Relaxed structures: amorphous SiO2/HfO2 with an oxide layer of 50% In and 50% Lu

Each slab has the added oxide between SiO2 below and HfO2 above. Learned potentials melted, quenched and relaxed it. DFT then relaxed only its middle, for up to 12 steps.

A slab (Hf24In4Lu4O108Si24), relaxed in r2SCAN:
164
Lattice="10.5 0 0 0 10.5 0 0 0 29" pbc="T T F"
O 0.8 4.905 5.184
O 2.121 7.28 5.168
O 0.813 2.128 5.529
O 10.127 7.461 5.539
O 3.674 9.359 5.473
O 4.831 1.484 5.578
O 3.021 3.514 5.645
Si 0.868 6.426 5.752
O 6.137 9.443 5.808
Si 1.425 3.586 5.933
O 0.05 10.174 5.942
Si 3.241 7.932 6.14
Si 4.831 10.38 6.052
Si 4.372 2.923 6.333
O 5.405 4.219 6.318
O 4.287 6.705 6.324
Si 9.913 8.779 6.493
O 6.742 6.724 6.561
Si 0.687 0.964 6.679
O 8.355 8.876 6.722
Si 6.857 8.357 6.804
Si 5.452 5.758 6.931
O 2.126 0.716 7.422
O 1.055 6.288 7.37
O 1.073 3.748 7.508
O 4.603 10.493 7.644
O 2.691 8.242 7.657
O 10.264 1.556 7.903
O 4.023 2.496 7.876
O 0.096 8.623 7.955
Si 3.498 0.993 8.274
Si 1.317 7.613 8.26
O 6.269 8.581 8.29
O 5.309 5.519 8.538
Si 0.381 2.865 8.662
O 9.668 3.658 9.386
O 7.164 4.182 9.571
O 3.502 0.625 9.839
O 8.29 1.538 9.825
O 1.483 2.571 9.78
O 1.466 7.289 9.83
Si 6.154 5.408 9.915
Si 6.476 8.466 9.87
Si 8.307 3.166 10.115
O 6.767 6.897 10.236
O 7.721 9.416 10.312
O 5.157 9.065 10.579
Si 7.916 0.401 10.922
Si 3.937 10.046 10.978
Si 1.771 3.023 11.303
O 3.316 3.449 11.324
O 5.324 5.049 11.274
Si 1.519 8.026 11.277
O 2.719 9.086 11.315
O 0.155 8.931 11.378
O 6.521 0.982 11.466
O 8.186 3.281 11.71
O 0.861 4.177 11.959
O 1.504 1.65 12.141
O 8.964 0.212 12.189
O 4.241 0.422 12.327
Si 4.405 4.152 12.26
O 1.605 7.082 12.561
Si 5.544 1.304 12.68
Si 10.054 9.606 12.694
O 5.246 2.9 12.949
In 9.676 3.59 12.929
O 3.75 4.982 13.487
O 9.061 5.552 13.616
Si 1.341 1.337 13.714
O 0.651 10.351 13.696
O 9.602 8.451 13.775
O 5.42 8.373 13.932
O 6.272 0.986 14.086
Lu 0.386 6.548 14.113
O 0.199 2.405 14.301
In 4.83 6.521 14.32
O 6.383 5.129 14.494
O 2.631 1.64 14.587
Si 7.957 5.125 14.733
O 8.242 3.508 14.878
In 5.987 9.753 15.216
Lu 6.097 2.737 15.465
O 0.891 4.937 15.627
Lu 2.456 3.42 15.686
In 9.908 9.244 15.717
O 8.294 5.859 16.148
O 0.415 7.444 16.138
O 7.873 9.547 16.115
Lu 9.633 2.488 16.218
O 0.175 0.591 16.334
O 4.361 3.886 16.314
O 4.298 6.74 16.303
O 5.035 0.856 16.378
O 7.703 1.686 16.604
Hf 0.603 5.892 17.425
O 1.726 2.411 17.524
Hf 4.508 5.49 17.686
Hf 7.851 0.135 17.839
O 6.308 4.015 17.787
O 9.728 4.134 17.77
O 2.466 4.992 17.938
O 6.002 9.383 17.905
Hf 7.907 5.306 18.003
O 9.737 9.505 17.992
O 2.657 9.999 18.095
Hf 4.56 0.377 18.184
Hf 0.851 0.573 18.25
O 6.436 6.513 18.548
O 9.377 1.464 18.567
O 9.326 6.563 18.658
O 1.165 7.344 18.86
O 6.446 1.198 18.998
O 4.085 2.059 19.147
O 4.106 7.204 19.119
Hf 2.478 3.352 19.299
Hf 5.941 3.042 19.503
Hf 5.949 8.202 19.475
Hf 9.803 8.283 19.509
Hf 2.649 8.479 19.492
Hf 9.836 3.112 19.581
O 1.033 1.915 19.827
O 7.907 4.075 19.896
O 4.38 4.402 19.892
O 7.877 9.178 19.86
O 0.823 4.466 19.987
O 0.856 9.64 20.017
O 4.434 9.622 20.016
O 2.625 3.155 21.613
O 6.122 3.157 21.615
O 9.624 3.151 21.617
O 2.624 8.403 21.629
O 6.123 8.404 21.629
O 9.623 8.4 21.628
O 2.625 0.429 21.816
O 6.127 0.429 21.819
O 9.625 0.424 21.821
O 2.624 5.681 21.814
O 6.129 5.681 21.819
O 9.626 5.679 21.814
Hf 0.875 4.567 22.099
Hf 4.375 4.569 22.099
Hf 7.877 4.567 22.102
Hf 0.876 9.815 22.112
Hf 4.375 9.816 22.112
Hf 7.874 9.815 22.114
Hf 2.626 1.905 23.198
Hf 6.125 1.905 23.2
Hf 9.626 1.9 23.201
Hf 2.625 7.148 23.208
Hf 9.627 7.147 23.208
Hf 6.127 7.15 23.21
O 0.876 0.757 23.631
O 4.376 0.758 23.629
O 7.875 0.756 23.634
O 0.878 3.196 23.57
O 4.372 3.197 23.57
O 7.871 3.194 23.572
O 0.875 6.001 23.63
O 4.375 6.002 23.628
O 7.881 6.001 23.633
O 0.875 8.442 23.584
O 4.374 8.443 23.584
O 7.87 8.441 23.586

A slab (Hf24In4Lu4O108Si24), relaxed in r2SCAN:
164
Lattice="10.5 0 0 0 10.5 0 0 0 29" pbc="T T F"
O 8.537 1.519 5.273
O 7.627 9.33 5.309
O 7.318 6.586 5.375
O 8.149 4.062 5.548
O 9.685 7.836 5.505
O 0.241 3.421 5.616
O 1.026 5.926 5.779
Si 9.214 2.897 5.932
O 5.529 4.662 5.92
Si 8.112 7.9 5.939
Si 7.677 0.293 6.004
Si 7.079 5.138 6.109
O 2.837 4.144 6.167
O 6.146 0.677 6.437
Si 1.261 4.443 6.417
Si 0.442 7.311 6.358
O 1.574 8.473 6.624
Si 4.309 4.074 6.846
O 4.557 2.524 7.158
O 8.451 0.153 7.421
O 9.367 2.627 7.53
O 7.882 7.853 7.56
O 7.405 5.312 7.701
Si 5.653 1.527 7.756
O 10.353 6.924 7.808
O 3.285 7.091 7.921
O 0.984 4.418 8.037
Si 2.449 8.462 8.007
Si 8.473 1.536 8.29
O 4.376 4.827 8.28
O 7.002 2.208 8.36
O 3.362 9.729 8.355
Si 7.291 6.694 8.549
O 5.745 7.101 8.698
Si 4.351 6.326 8.856
O 5.156 0.773 9.052
O 1.479 8.396 9.276
Si 0.228 7.389 9.36
Si 3.728 0.235 9.517
O 2.603 1.391 9.598
Si 0.815 4.494 9.618
O 8.943 1.277 9.849
O 9.969 3.679 9.973
O 7.892 6.666 10.017
O 0.667 6.015 10.079
O 9.759 8.265 10.291
O 2.026 3.766 10.449
O 3.865 6.203 10.443
O 7.299 9.3 10.454
Si 9.733 2.346 10.825
Si 2.123 2.209 10.904
Si 8.256 8.06 10.851
O 3.997 10.201 11.002
O 0.631 1.75 11.338
In 7.47 0.397 11.674
O 5.783 1.552 12.014
O 8.661 2.699 11.984
Si 3.57 5.872 12.05
O 7.048 4.751 12.073
Si 4.346 0.711 12.238
O 3.13 1.881 12.161
O 9.738 5.128 12.41
O 8.077 7.732 12.412
O 4.184 4.433 12.546
O 1.98 5.79 12.503
O 9.148 0.007 12.659
Si 8.462 4.192 12.716
In 6.456 6.673 12.857
O 4.377 7.02 12.915
Si 0.596 5.397 13.331
In 5.927 3.422 13.382
O 4.483 10.268 13.478
O 0.814 3.881 13.931
Lu 2.933 3.508 14.243
O 7.982 3.866 14.236
O 0.682 9.609 14.211
Si 9.729 10.432 14.161
O 0.232 6.43 14.458
O 4.711 2.341 14.599
O 6.146 6.029 14.743
O 9.912 1.407 14.78
O 8.845 9.413 15.085
O 2.48 0.789 15.259
O 3.531 5.311 15.279
Hf 4.428 7.166 15.327
O 2.877 8.539 15.295
Hf 4.855 0.318 15.383
Si 1.84 9.793 15.387
O 5.653 8.783 15.518
O 6.735 0.617 15.74
Hf 10.482 3 15.783
Lu 10.21 7.824 15.87
O 2.064 3.44 16.213
Lu 7.315 5.073 16.339
Hf 7.356 9.39 16.526
O 8.254 7.224 16.708
O 9.131 3.959 16.815
O 0.939 9.604 16.763
O 5.773 3.849 17.136
O 3.956 0.076 17.164
Hf 3.773 4.636 17.233
O 4.941 6.529 17.226
In 2.366 1.643 17.349
O 0.257 1.992 17.475
O 0.224 6.839 17.669
O 8.886 9.791 17.956
O 3.761 2.877 18.194
O 6.25 9.855 18.193
O 7.412 5.395 18.536
O 2.625 5.532 18.51
Hf 8.918 6.709 18.724
Lu 9.385 2.978 18.863
Hf 0.479 9.942 18.865
O 7.435 1.9 18.97
Hf 5.628 2.91 19.025
Hf 3.906 9.947 19.037
O 2.129 0.553 19.083
O 2.178 8.563 19.064
Hf 5.858 6.631 19.171
Hf 1.41 6.765 19.291
O 7.464 7.902 19.426
Hf 7.657 10.36 19.449
O 5.017 4.787 19.644
O 9.963 5.029 19.615
O 9.764 0.943 19.732
O 4.844 1.131 19.729
O 4.687 8.189 19.708
O 10.153 8.184 19.735
O 0.867 2.982 21.325
O 6.114 2.986 21.304
O 0.865 6.486 21.328
O 6.112 6.49 21.306
O 0.866 9.988 21.326
O 6.111 9.997 21.302
O 3.585 2.989 21.508
O 8.839 2.983 21.512
O 3.582 6.49 21.504
O 8.839 6.487 21.515
O 3.583 9.99 21.506
O 8.839 9.986 21.51
Hf 4.702 1.24 21.787
Hf 9.957 1.235 21.807
Hf 4.701 4.74 21.788
Hf 9.954 4.735 21.809
Hf 4.7 8.241 21.785
Hf 9.955 8.238 21.809
Hf 2.121 2.986 22.907
Hf 7.362 2.984 22.893
Hf 2.121 6.487 22.907
Hf 7.362 6.488 22.894
Hf 2.121 9.987 22.907
Hf 7.362 9.988 22.891
O 0.826 1.239 23.284
O 3.27 1.236 23.324
O 6.07 1.244 23.263
O 8.512 1.234 23.326
O 0.824 4.737 23.284
O 3.268 4.739 23.322
O 6.069 4.742 23.261
O 8.508 4.734 23.325
O 0.825 8.239 23.284
O 3.269 8.237 23.323
O 6.07 8.247 23.256
O 8.509 8.238 23.327

A slab (Hf24In4Lu4O108Si24), relaxed in r2SCAN:
164
Lattice="10.5 0 0 0 10.5 0 0 0 29" pbc="T T F"
O 0.289 7.352 5.291
O 8.168 8.371 5.29
O 7.539 0.433 5.45
O 5.524 9.154 5.421
O 8.546 5.795 5.499
O 2.95 8.216 5.496
O 7.878 3.098 5.825
Si 9.219 7.242 5.824
Si 7.068 9.426 5.891
O 3.415 0.221 6.152
O 9.895 1.526 6.218
O 10.325 4.081 6.196
Si 1.636 7.568 6.218
Si 4.06 9.236 6.151
Si 8.265 1.59 6.327
O 1.94 2.366 6.345
Si 8.732 4.411 6.318
Si 0.412 2.685 6.761
O 2.099 6.208 6.99
Si 2.875 1.327 7.196
O 9.375 7.399 7.442
O 1.203 8.597 7.407
O 7.112 9.356 7.523
O 4.313 8.902 7.702
O 4.19 2.051 7.841
O 7.849 1.303 7.905
O 8.316 4.594 7.862
O 6.333 6.836 8.105
Si 10.303 8.498 8.205
O 9.588 9.929 8.155
O 1.874 0.763 8.386
O 0.317 2.795 8.39
O 5.764 4.244 8.391
O 3.12 4.274 8.416
Si 2.657 5.803 8.465
Si 8.041 10.284 8.491
Si 6.972 5.336 8.582
Si 5.071 7.772 8.65
Si 4.426 3.384 8.744
O 3.954 6.67 8.921
Si 0.865 1.646 9.379
O 1.533 6.01 9.598
O 0.012 8.118 9.758
O 10.002 1.179 10.127
O 7.445 5.697 10.069
O 5.139 8.54 10.112
O 7.775 10.314 10.067
O 4.78 2.801 10.245
Si 1.21 7.319 10.501
O 1.856 2.005 10.637
O 7.52 2.385 10.551
O 2.498 8.291 10.585
Si 8.507 1.125 10.755
O 3.703 0.067 11.145
Si 3.888 8.923 11.088
Si 6.075 2.757 11.284
Si 2.524 1.04 11.745
Si 7.298 5.484 11.682
O 6.212 4.281 11.785
O 0.791 6.86 11.975
O 8.779 5.068 12.211
O 8.743 0.829 12.311
O 1.361 0.036 12.361
O 5.914 1.714 12.495
O 6.742 6.776 12.459
O 4.111 8.619 12.677
O 3.179 1.762 13.031
Hf 10.322 5.693 13.22
Lu 4.918 0.196 13.532
O 0.555 3.9 13.64
O 3.624 5.219 13.629
Si 8.352 0.161 13.705
O 7.032 9.72 13.69
Si 0.867 10.441 13.892
O 9.797 9.8 13.995
Lu 2.538 3.385 14.345
In 7.075 7.622 14.282
O 6.333 4.311 14.403
O 9.046 6.805 14.38
Lu 3.223 7.587 14.357
Si 4.984 5.128 14.525
O 0.964 1.328 14.675
O 1.118 6.663 14.745
O 1.561 9.224 14.723
O 8.312 1.336 14.817
O 5.24 6.683 15.007
In 10.074 2.746 15.171
Hf 10.313 8.082 15.306
O 4.366 9.206 15.34
O 5.029 1.215 15.414
Lu 6.651 2.61 15.599
O 4.271 4.294 15.831
O 8.278 8.744 15.96
O 1.346 3.652 16.148
O 8.568 3.552 16.221
Hf 4.735 10.279 16.902
O 0.163 8.408 17.232
O 6.785 0.924 17.343
O 2.983 0.963 17.396
O 2.999 6.254 17.418
O 9.982 0.603 17.546
O 6.64 6.138 17.528
Hf 8.198 9.919 17.532
Hf 4.806 5.095 17.589
O 10.207 5.79 17.604
Hf 1.509 4.799 17.707
O 6.121 3.518 17.805
In 8.307 4.829 17.781
In 1.446 9.994 17.848
O 3.423 9.018 18.014
O 6.195 9.042 17.976
O 3.447 3.92 18.513
O 1.014 3.2 18.841
Hf 6.694 2.022 19.048
Hf 10.19 7.319 19.032
O 8.525 8.531 18.959
Hf 10.007 1.906 19.117
Hf 2.951 2.072 19.056
O 8.463 3.192 19.077
Hf 2.949 7.443 19.101
Hf 6.734 7.436 19.053
O 4.838 6.423 19.442
O 4.819 1.212 19.478
O 1.261 8.546 19.464
O 8.252 0.707 19.571
O 1.336 0.818 19.605
O 1.397 6.018 19.555
O 8.353 6.109 19.579
O 3.082 2.024 21.215
O 6.578 2.021 21.214
O 10.082 2.019 21.213
O 3.074 7.272 21.209
O 6.581 7.27 21.211
O 10.084 7.269 21.211
O 3.08 4.746 21.405
O 6.582 4.744 21.405
O 10.081 4.741 21.401
O 3.081 9.998 21.406
O 6.581 9.994 21.403
O 10.081 9.994 21.402
Hf 1.332 0.614 21.697
Hf 4.832 0.615 21.698
Hf 8.332 0.612 21.696
Hf 1.33 5.864 21.693
Hf 4.83 5.862 21.693
Hf 8.332 5.861 21.694
Hf 3.08 3.279 22.798
Hf 6.58 3.277 22.797
Hf 10.081 3.277 22.796
Hf 3.079 8.527 22.794
Hf 6.58 8.527 22.793
Hf 10.081 8.526 22.794
O 1.331 1.986 23.169
O 4.832 1.987 23.17
O 8.33 1.985 23.165
O 1.328 4.428 23.223
O 4.83 4.428 23.223
O 8.332 4.428 23.224
O 1.33 7.235 23.167
O 4.827 7.237 23.161
O 8.332 7.235 23.163
O 1.329 9.677 23.223
O 4.831 9.677 23.223
O 8.33 9.676 23.222

A slab (Hf24In4Lu4O108Si24), relaxed in r2SCAN:
164
Lattice="10.5 0 0 0 10.5 0 0 0 29" pbc="T T F"
O 8.62 4.161 5.347
O 5.714 4.137 5.54
O 0.747 5.16 5.505
O 2.702 7.331 5.633
O 5.277 7.773 5.819
O 3.892 2.138 5.967
Si 7.195 4.681 6.018
O 7.341 6.293 5.956
O 3.81 9.864 6.144
Si 10.064 4.243 6.167
Si 2.022 5.938 6.222
O 3.202 4.806 6.255
Si 4.367 3.67 6.39
Si 3.845 8.242 6.387
O 0.061 2.708 6.516
O 7.486 8.92 6.605
Si 6.628 7.547 6.673
O 9.301 0.423 6.785
Si 3.911 0.792 6.925
Si 8.727 9.537 7.436
O 9.757 8.275 7.518
Si 9.943 1.676 7.64
O 7.202 4.192 7.555
O 9.688 4.899 7.618
O 1.394 6.51 7.605
O 2.667 0.768 7.936
O 5.21 1.019 7.921
O 4.679 3.568 7.979
O 3.847 7.892 7.991
O 6.277 7.185 8.24
Si 0.535 7.675 8.325
Si 8.517 4.153 8.475
O 8.979 2.593 8.592
O 1.433 8.998 8.569
O 0.371 0.977 8.771
Si 5.148 2.332 8.908
O 8.257 10.079 8.887
Si 1.675 0.043 8.973
Si 4.896 7.31 9.098
O 8.24 4.996 9.797
O 4.257 5.97 9.767
O 10.456 7.256 9.783
O 3.866 2.02 9.884
O 6.355 2.737 9.899
O 5.218 8.271 10.327
Si 8.491 10.222 10.498
O 2.052 10.454 10.537
O 1.841 5.94 10.901
O 7.891 1.079 11.066
O 1.326 2.24 11.147
Si 2.948 2.506 11.103
Si 3.401 5.586 11.089
O 10.03 10.345 11.072
Si 0.422 6.663 11.213
O 7.656 9.026 11.194
Si 7.124 2.432 11.31
O 3.388 4.008 11.366
Si 8.304 5.099 11.432
Si 0.906 0.656 11.475
O 5.392 10.437 11.505
Si 6.048 8.924 11.552
O 8.17 3.515 11.832
O 9.805 5.639 11.754
O 7.137 5.895 12.143
O 3.471 1.638 12.396
O 0.799 7.706 12.409
O 6.039 2.234 12.548
O 3.942 6.25 12.469
Si 4.958 0.978 12.611
O 1.128 0.417 13.046
O 5.832 8.335 12.993
In 2.377 6.846 13.704
Lu 5.899 6.412 13.784
In 0.247 9.241 13.895
O 4.852 0.611 14.152
O 2.248 8.762 14.508
Lu 2.614 1.263 14.604
O 9.19 10.356 14.945
O 6.528 4.466 15.009
O 1.64 5.451 15.031
O 9.964 7.729 15.041
Lu 5.797 2.339 15.089
O 3.766 3.167 15.123
O 9.245 4.755 15.065
O 0.865 2.022 15.404
O 3.946 6.633 15.354
O 6.924 7.416 15.467
Si 7.96 4.13 15.728
O 7.993 2.477 15.817
Hf 8.413 8.675 15.928
Hf 3.179 4.751 16.224
Lu 10.392 6.005 16.205
Hf 9.862 1.428 16.338
Hf 3.256 8.531 16.283
O 2.984 0.025 16.36
O 5.54 1.143 16.766
O 0.163 10.304 17.189
O 7.869 4.753 17.291
In 6.45 6.495 17.299
O 8.866 7.39 17.417
O 4.939 8.454 17.351
O 4.842 5.149 17.5
O 1.527 5.283 17.648
O 7.968 9.84 17.572
O 1.91 8.072 17.65
O 10.154 3.047 17.801
O 3.085 3.232 17.757
In 3.606 1.142 18
Hf 6.722 0.827 18.312
O 8.066 2.063 18.831
Hf 1.102 9.837 18.804
O 1.628 1.395 18.913
Hf 1.309 3.371 18.937
O 5.175 2.071 19.096
Hf 8.502 3.902 19.097
Hf 4.745 3.974 19.204
Hf 1.62 6.573 19.248
O 6.744 7.465 19.151
Hf 8.59 8.54 19.18
O 0.008 7.75 19.34
Hf 4.872 8.458 19.36
O 3.324 9.969 19.432
O 6.629 4.624 19.686
O 10.288 4.791 19.717
O 3.406 7.204 19.663
O 6.455 9.985 19.746
O 2.892 4.693 19.796
O 9.885 10.138 19.766
O 1.363 3.535 21.375
O 4.862 3.54 21.372
O 8.37 3.535 21.374
O 1.367 8.784 21.382
O 4.866 8.788 21.38
O 8.375 8.783 21.383
O 1.362 0.812 21.578
O 4.864 0.814 21.572
O 8.367 0.81 21.576
O 1.365 6.062 21.575
O 4.867 6.066 21.567
O 8.367 6.063 21.572
Hf 10.116 4.95 21.86
Hf 3.116 4.952 21.856
Hf 6.615 4.953 21.855
Hf 3.113 10.2 21.865
Hf 6.614 10.201 21.864
Hf 10.116 10.198 21.869
Hf 1.363 2.289 22.962
Hf 4.863 2.29 22.956
Hf 8.365 2.287 22.96
Hf 1.366 7.535 22.967
Hf 4.868 7.536 22.962
Hf 8.369 7.534 22.966
O 3.113 3.585 23.331
O 6.612 3.583 23.326
O 10.114 3.583 23.336
O 3.115 8.832 23.338
O 6.617 8.832 23.336
O 10.119 8.83 23.345
O 3.114 1.144 23.387
O 6.612 1.143 23.385
O 10.113 1.141 23.39
O 3.12 6.389 23.384
O 6.616 6.39 23.383
O 10.115 6.388 23.388

A slab (Hf24In4Lu4O108Si24), relaxed in r2SCAN:
164
Lattice="10.5 0 0 0 10.5 0 0 0 29" pbc="T T F"
O 6.755 5.609 5.279
O 3.919 6.022 5.269
O 9.316 6.219 5.286
O 10.026 8.776 5.285
O 8.464 3.611 5.453
O 1.366 6.71 5.451
O 8.96 0.891 5.668
Si 8.218 5.173 5.852
Si 10.4 7.28 5.853
O 2.693 2.35 5.965
O 5.055 3.831 6.02
Si 5.292 5.45 5.952
O 0.951 0.298 6.133
Si 9.948 10.167 6.135
Si 2.692 6.386 6.303
Si 8.991 2.382 6.372
Si 4.161 2.634 6.637
O 0.071 2.704 6.644
O 4.995 1.237 6.66
Si 1.38 1.749 6.731
O 3.12 7.67 7.197
O 5.401 6.365 7.319
O 5.299 9.043 7.271
O 2.547 5.173 7.396
O 8.339 5.241 7.471
O 10.437 7.407 7.484
O 9.418 9.768 7.634
O 8.08 2.36 7.726
Si 5.199 0.071 7.786
Si 4.609 7.704 7.854
O 3.86 3.095 8.159
O 1.715 1.569 8.294
O 6.625 0.3 8.494
Si 9.597 8.398 8.483
Si 3.162 4.442 8.724
O 3.906 0.121 8.764
O 8.208 7.57 8.753
Si 8.342 5.941 8.912
Si 7.439 1.597 9
Si 2.512 0.634 9.343
O 4.083 5.47 9.53
O 4.603 7.888 9.463
O 9.734 5.567 9.725
O 1.783 9.765 9.672
O 6.412 2.581 9.797
O 2.082 3.94 9.872
O 7.168 5.353 9.86
O 8.638 1.142 9.974
O 10.242 8.416 9.957
O 2.129 7.171 10.112
Si 3.731 6.835 10.337
Si 1.264 8.501 10.48
O 2.64 1.454 10.72
O 10.066 3.179 10.867
Si 2.669 3.015 11.094
Si 9.97 4.768 11.095
Si 5.661 2.728 11.232
O 4.216 3.441 11.188
Si 9.444 1.705 11.259
Si 7.125 5.352 11.477
O 0.089 0.707 11.692
O 5.53 1.318 11.93
O 3.971 6.809 11.909
O 6.494 3.924 12.053
O 8.646 4.985 12.058
O 0.664 5.327 12.101
O 6.691 6.715 12.082
O 1.389 8.604 12.102
O 8.393 1.879 12.498
O 1.985 3.219 12.555
Lu 2.272 6.911 13.171
Si 0.981 4.212 13.354
Lu 0.734 10.272 13.351
O 6.229 9.567 13.551
In 4.828 0.57 13.655
O 9.296 9.166 13.682
O 2.689 0.718 13.848
Hf 8.046 3.553 13.816
Lu 5.952 7.498 13.822
In 7.94 0.256 13.94
O 10.105 3.621 13.863
O 6.676 2.097 14.387
O 1.768 5.12 14.442
O 7.06 5.088 14.546
O 3.904 7.477 14.509
O 9.953 0.897 14.805
O 1.283 7.801 14.971
In 9.559 8.217 15.409
O 4.295 10.124 15.672
Hf 2.843 1.225 15.771
O 4.464 2.322 15.751
O 9.486 6.229 15.814
O 7.016 7.817 15.831
Si 10.023 1.981 15.979
O 1.133 2.575 15.964
O 8.645 2.916 15.96
Hf 3.094 8.452 16.02
O 7.356 0.277 16.057
O 1.721 10.016 16.248
In 1.015 6.019 16.296
Hf 6.34 2.151 16.407
Lu 7.51 5.791 16.464
Hf 6.342 9.402 17.106
O 4.673 8.213 17.402
O 10.114 8.575 17.413
O 10.245 1.326 17.503
O 6.159 4.01 17.451
O 2.387 7.159 17.523
O 0.157 4.58 17.581
O 5.565 0.796 17.794
O 2.547 1.366 17.995
Hf 1.331 3.021 18.072
Hf 0.796 10.132 18.081
O 2.952 4.163 18.159
O 8.171 6.04 18.554
O 7.517 8.869 18.55
Hf 4.725 4.335 18.885
O 2.563 9.594 19.013
Hf 3.736 7.899 19.148
Hf 4.111 0.705 19.211
Hf 9.494 4.726 19.234
Hf 9.108 7.967 19.158
O 0.125 2.969 19.64
O 4.893 6.206 19.579
O 4.956 2.555 19.699
O 10.468 6.299 19.716
O 5.013 9.49 19.69
O 10.325 9.522 19.71
O 3.881 0.908 21.325
O 9.132 0.913 21.322
O 3.885 4.409 21.325
O 9.135 4.414 21.324
O 3.887 7.914 21.328
O 9.139 7.906 21.325
O 1.156 0.908 21.518
O 6.406 0.909 21.521
O 1.16 4.409 21.52
O 6.41 4.41 21.519
O 1.165 7.908 21.519
O 6.412 7.907 21.521
Hf 0.042 2.659 21.806
Hf 5.292 2.659 21.809
Hf 0.044 6.159 21.809
Hf 5.296 6.158 21.809
Hf 0.045 9.656 21.805
Hf 5.293 9.657 21.81
Hf 2.628 0.907 22.907
Hf 7.877 0.909 22.907
Hf 2.628 4.406 22.909
Hf 7.88 4.409 22.908
Hf 2.631 7.907 22.91
Hf 7.881 7.907 22.909
O 1.479 2.656 23.335
O 3.919 2.658 23.277
O 6.729 2.66 23.336
O 9.169 2.661 23.275
O 1.481 6.158 23.339
O 3.922 6.156 23.278
O 6.732 6.158 23.338
O 9.173 6.158 23.281
O 1.48 9.656 23.334
O 3.922 9.659 23.283
O 6.731 9.657 23.335
O 9.171 9.661 23.273

A slab (Hf24In4Lu4O108Si24), relaxed in r2SCAN:
164
Lattice="10.5 0 0 0 10.5 0 0 0 29" pbc="T T F"
O 10.116 6.56 5.338
O 10.09 9.16 5.269
O 9.346 1.275 5.353
O 9.196 4.045 5.484
O 2.081 8.043 5.578
Si 0.441 7.893 5.85
O 7.469 5.895 6.019
Si 9.2 10.285 6.045
Si 9.087 5.543 6.13
O 7.614 9.796 6.141
O 4.703 9.292 6.168
O 5.853 1.203 6.335
Si 9.341 2.633 6.274
O 4.55 5.86 6.325
Si 3.198 8.731 6.65
Si 6.062 10.117 6.68
O 5.995 3.833 6.796
Si 6.083 5.442 6.792
O 0.166 2.857 7.176
O 2.293 9.936 7.245
Si 6.465 2.39 7.278
O 8.076 2.392 7.253
O 10.027 10.475 7.45
Si 3.392 6.002 7.526
O 0.282 7.858 7.492
O 1.754 5.787 7.593
O 9.614 5.577 7.706
O 3.493 7.612 7.803
Si 1.002 10.329 8.144
O 6.267 6.156 8.235
Si 0.398 6.431 8.302
O 6.15 9.936 8.297
O 3.85 4.76 8.496
O 1.461 1.271 8.725
Si 0.568 2.601 8.718
O 6.029 2.026 8.796
O 1.479 3.783 9.293
Si 6.519 0.531 9.42
O 0.404 9.606 9.513
O 9.802 2.487 9.732
O 8.107 0.101 9.832
Si 2.99 4.152 9.771
Si 6.55 6.668 9.792
O 0.171 6.618 9.862
O 8.061 6.132 10.243
O 6.5 8.18 10.284
Si 9.544 9.892 10.343
O 3.664 2.923 10.51
O 2.779 5.469 10.707
O 5.378 5.92 10.652
O 5.674 0.334 10.781
Si 9.399 6.793 10.868
O 9.119 8.465 11.026
Si 9.566 2.128 11.283
Si 3.996 6.263 11.412
O 9.916 0.514 11.504
O 3.597 7.835 11.485
In 4.235 1.447 11.733
O 8.074 2.577 11.69
O 2.604 10.392 11.836
Lu 6.853 9.334 12.049
O 9.797 6.16 12.312
O 1.09 8.208 12.332
Si 2.574 8.812 12.292
O 0.1 2.76 12.372
O 5.862 3.327 12.944
O 4.16 5.54 12.861
Si 7.215 2.361 13.091
O 6.769 0.83 13.182
Lu 1.317 1.056 13.302
O 5.74 8.219 13.42
O 8.214 8.021 13.503
O 3.442 1.717 13.601
Si 5.364 4.755 13.624
O 6.695 5.711 13.643
In 9.842 4.325 13.665
Hf 10.259 7.752 13.825
O 3.107 8.914 13.868
Si 6.857 7.29 14.062
O 0.165 9.892 14.088
O 8.167 2.98 14.29
O 1.669 6.769 14.589
O 1.027 3.726 14.775
O 9.598 5.988 14.87
O 4.694 4.498 15.066
Si 2.68 7.944 15.079
O 1.706 1.045 15.503
In 2.69 5.003 15.481
Hf 3.874 1.52 15.559
O 6.896 7.214 15.728
O 3.859 7.171 15.892
O 9.673 8.369 15.91
Hf 0.164 10.144 16.084
O 1.899 8.825 16.185
O 5.764 1.635 16.294
O 9.829 1.564 16.41
O 3.091 2.975 16.531
Lu 7.823 2.485 16.566
Hf 1.056 2.776 16.625
Hf 8.824 6.587 16.584
O 8.064 4.672 16.944
O 3.855 10.498 16.957
Hf 5.435 6.777 17.123
O 1.403 4.819 17.218
O 7.516 0.383 17.706
O 4.736 5.138 17.825
Hf 5.5 0.417 18.017
O 0.982 10.16 17.99
Hf 2.697 9.002 18.123
O 9.842 6.414 18.218
O 4.798 8.422 18.284
O 7.009 6.915 18.484
O 1.184 2.492 18.62
O 8.217 2.709 18.825
O 2.09 7.336 18.839
O 5.103 2.059 18.962
Hf 1.128 5.609 19.042
Lu 8.255 4.908 19.13
Hf 4.629 3.948 19.381
Hf 8.136 0.916 19.531
Hf 1.19 0.852 19.571
O 2.858 10.213 19.831
O 6.457 10.059 19.948
O 9.858 0.087 19.981
O 2.869 4.694 19.976
In 5.947 7.903 19.991
O 6.295 4.741 20.055
O 10.114 4.741 20.082
O 1.17 1.065 21.648
O 1.165 6.312 21.646
O 4.681 6.309 21.647
O 8.169 6.315 21.648
O 4.682 1.06 21.653
O 8.182 1.064 21.65
O 1.171 3.789 21.839
O 4.674 3.783 21.837
O 8.171 3.788 21.841
O 1.176 9.039 21.835
O 4.679 9.036 21.84
O 8.177 9.037 21.846
Hf 2.922 4.902 22.127
Hf 6.423 4.906 22.131
Hf 9.92 4.907 22.13
Hf 2.927 10.155 22.132
Hf 6.429 10.155 22.135
Hf 9.927 10.159 22.132
Hf 1.171 2.322 23.231
Hf 4.675 2.321 23.232
Hf 8.174 2.321 23.232
Hf 1.173 7.572 23.226
Hf 4.676 7.569 23.229
Hf 8.175 7.569 23.233
O 2.924 1.03 23.599
O 6.43 1.031 23.604
O 9.927 1.031 23.606
O 2.923 6.279 23.591
O 6.425 6.28 23.605
O 9.92 6.281 23.601
O 2.923 3.471 23.657
O 6.42 3.472 23.661
O 9.921 3.473 23.659
O 2.924 8.719 23.657
O 6.424 8.721 23.662
O 9.929 8.722 23.659
